Relaxed structures: Pm-3m YPd3(110) on Fm-3m Co2MnGa(110)

1 cell of YPd3(110) on 1 of Co2MnGa(110), with [001] along [1-10]; the film is strained by −2.0% and −2.0% in the plane and +2.0% along its normal. The learned potential PET-MAD placed the film on the substrate, for up to three pairs of terminations. DFT then relaxed up to 6 Å on each side of the interface, with the rest of the substrate held and the rest of the film rigid, and the same atoms of each slab alone.

The interface (12 Co, 6 Ga, 6 Mn, 12 Pd and 4 Y atoms), relaxed in r2SCAN+rVV10:
40
Lattice="4.0022 0 0 0 5.6599 0 0 0 35.84" pbc="T T F"
Ga 2.001 0 6.865
Co 0 1.415 6.865
Mn 2.001 2.83 6.865
Co 0 4.245 6.865
Mn 0 0 8.866
Co 2.001 1.415 8.866
Ga 0 2.83 8.866
Co 2.001 4.245 8.866
Ga 2.001 0 10.867
Co 0 1.415 10.867
Mn 2.001 2.83 10.867
Co 0 4.245 10.867
Mn 0 0.002 12.848
Ga 0 2.832 12.847
Co 2.001 1.411 12.892
Co 2.001 4.25 12.884
Co 4.001 1.407 14.835
Co 4.001 4.263 14.83
Mn 2 2.836 14.917
Ga 2 5.656 14.903
Ga 4 2.84 16.747
Mn 4 0.005 16.797
Co 1.999 4.269 17.015
Co 1.998 1.407 17.169
Pd 3.997 1.493 18.91
Pd 3.997 4.165 18.896
Y 1.995 5.648 20.217
Pd 1.996 2.821 20.25
Pd 3.996 1.396 21.723
Pd 3.996 4.245 21.72
Y 1.995 2.821 23.18
Pd 1.995 5.651 23.177
Pd 3.995 1.408 24.639
Pd 3.996 4.234 24.637
Pd 1.996 2.824 26.143
Y 1.994 5.652 26.084
Pd 3.997 1.421 27.618
Pd 3.996 4.222 27.618
Pd 1.996 5.651 28.92
Y 1.995 2.826 28.99

The strained slab of Pm-3m YPd3(110) alone (12 Pd and 4 Y atoms), relaxed in r2SCAN+rVV10:
16
Lattice="4.0022 0 0 0 5.6599 0 0 0 24" pbc="T T F"
Pd 3.992 1.451 6.97
Pd 3.992 4.206 6.97
Pd 1.991 2.829 8.312
Y 1.991 5.658 8.274
Pd 3.992 1.408 9.776
Pd 3.992 4.248 9.776
Y 1.991 2.828 11.215
Pd 1.991 5.658 11.232
Pd 3.991 1.414 12.683
Pd 3.992 4.241 12.682
Y 1.99 5.658 14.129
Pd 1.992 2.83 14.187
Pd 3.993 1.428 15.662
Pd 3.992 4.228 15.662
Y 1.991 2.832 17.035
Pd 1.992 5.658 16.964

The interface (12 Co, 6 Ga, 6 Mn, 12 Pd and 4 Y atoms), relaxed in r2SCAN+rVV10:
40
Lattice="4.0022 0 0 0 5.6599 0 0 0 38.4" pbc="T T F"
Ga 2.001 0 7.652
Co 0 1.415 7.652
Mn 2.001 2.83 7.652
Co 0 4.245 7.652
Mn 0 0 9.653
Co 2.001 1.415 9.653
Ga 0 2.83 9.653
Co 2.001 4.245 9.653
Ga 2.001 0 11.654
Co 0 1.415 11.654
Mn 2.001 2.83 11.654
Co 0 4.245 11.654
Mn 0 0.005 13.635
Ga 0 2.825 13.647
Co 2.001 1.404 13.669
Co 2.001 4.257 13.657
Co 0 1.386 15.646
Co 0 4.276 15.609
Mn 2.001 2.824 15.665
Ga 2.001 5.65 15.698
Ga 0 2.89 17.508
Mn 0 5.625 17.668
Co 2.001 4.173 17.774
Co 2.001 1.475 17.883
Pd 0 1.691 19.595
Y 2 5.513 20.541
Pd 2.001 2.8 20.827
Pd 0 1.303 22.249
Pd 0 4.191 22.194
Pd 2.001 5.594 23.633
Y 2.001 2.773 23.72
Pd 0 1.36 25.146
Pd 0 4.19 25.146
Pd 2.001 2.766 26.643
Y 2.001 5.6 26.581
Pd 0 1.394 28.083
Pd 4.001 4.17 28.065
Pd 2.002 0.004 29.392
Y 2.001 2.779 29.663
Pd 4.002 4.535 30.779

The strained slab of Pm-3m YPd3(110) alone (12 Pd and 4 Y atoms), relaxed in r2SCAN+rVV10:
16
Lattice="4.0022 0 0 0 5.6599 0 0 0 25.6" pbc="T T F"
Pd 0.001 1.079 7.192
Y 2.002 5.024 8.328
Pd 2.002 2.267 8.524
Pd 0.001 0.811 9.874
Pd 0.001 3.675 9.858
Pd 2.002 5.072 11.299
Y 2.002 2.244 11.378
Pd 0.001 0.836 12.799
Pd 0.001 3.666 12.799
Y 2.002 5.076 14.234
Pd 2.002 2.242 14.296
Pd 0.001 0.87 15.735
Pd 0 3.645 15.718
Pd 2.003 5.139 17.045
Y 2.002 2.255 17.316
Pd 0 4.011 18.431

The interface (12 Co, 6 Ga, 6 Mn, 12 Pd and 4 Y atoms), relaxed in r2SCAN+rVV10:
40
Lattice="4.0022 0 0 0 5.6599 0 0 0 35.84" pbc="T T F"
Ga 2.001 0 6.706
Co 0 1.415 6.706
Mn 2.001 2.83 6.706
Co 0 4.245 6.706
Mn 0 0 8.707
Co 2.001 1.415 8.707
Ga 0 2.83 8.707
Co 2.001 4.245 8.707
Ga 2.001 0 10.708
Co 0 1.415 10.708
Mn 2.001 2.83 10.708
Co 0 4.245 10.708
Mn 4.001 0 12.705
Co 2 1.413 12.705
Ga 4.001 2.83 12.724
Co 2 4.246 12.705
Co 4.001 1.39 14.724
Mn 2 2.829 14.709
Co 4.001 4.268 14.724
Ga 2 5.659 14.696
Ga 3.999 2.829 16.638
Co 1.998 1.424 16.724
Co 1.998 4.234 16.724
Mn 3.999 5.659 16.869
Pd 1.995 5.656 18.877
Y 1.993 2.825 19.118
Pd 3.994 1.38 20.456
Pd 3.994 4.266 20.456
Pd 1.992 2.822 21.937
Y 1.992 5.652 21.982
Pd 3.993 1.413 23.398
Pd 3.993 4.231 23.399
Pd 1.991 5.652 24.849
Y 1.992 2.821 24.892
Pd 3.993 1.397 26.307
Pd 3.994 4.248 26.306
Pd 1.994 2.824 27.765
Y 1.992 5.652 27.819
Pd 3.993 1.447 29.128
Pd 3.994 4.198 29.129

The strained slab of Pm-3m YPd3(110) alone (12 Pd and 4 Y atoms), relaxed in r2SCAN+rVV10:
16
Lattice="4.0022 0 0 0 5.6599 0 0 0 24" pbc="T T F"
Y 1.989 2.818 7
Pd 1.988 5.649 7.022
Pd 3.99 1.408 8.317
Pd 3.989 4.228 8.316
Pd 1.988 2.818 9.812
Y 1.988 5.648 9.889
Pd 3.989 1.412 11.303
Pd 3.989 4.223 11.303
Y 1.988 2.816 12.796
Pd 1.988 5.648 12.753
Pd 3.989 1.392 14.211
Pd 3.99 4.244 14.21
Pd 1.99 2.819 15.67
Y 1.989 5.647 15.723
Pd 3.989 1.442 17.032
Pd 3.99 4.193 17.033
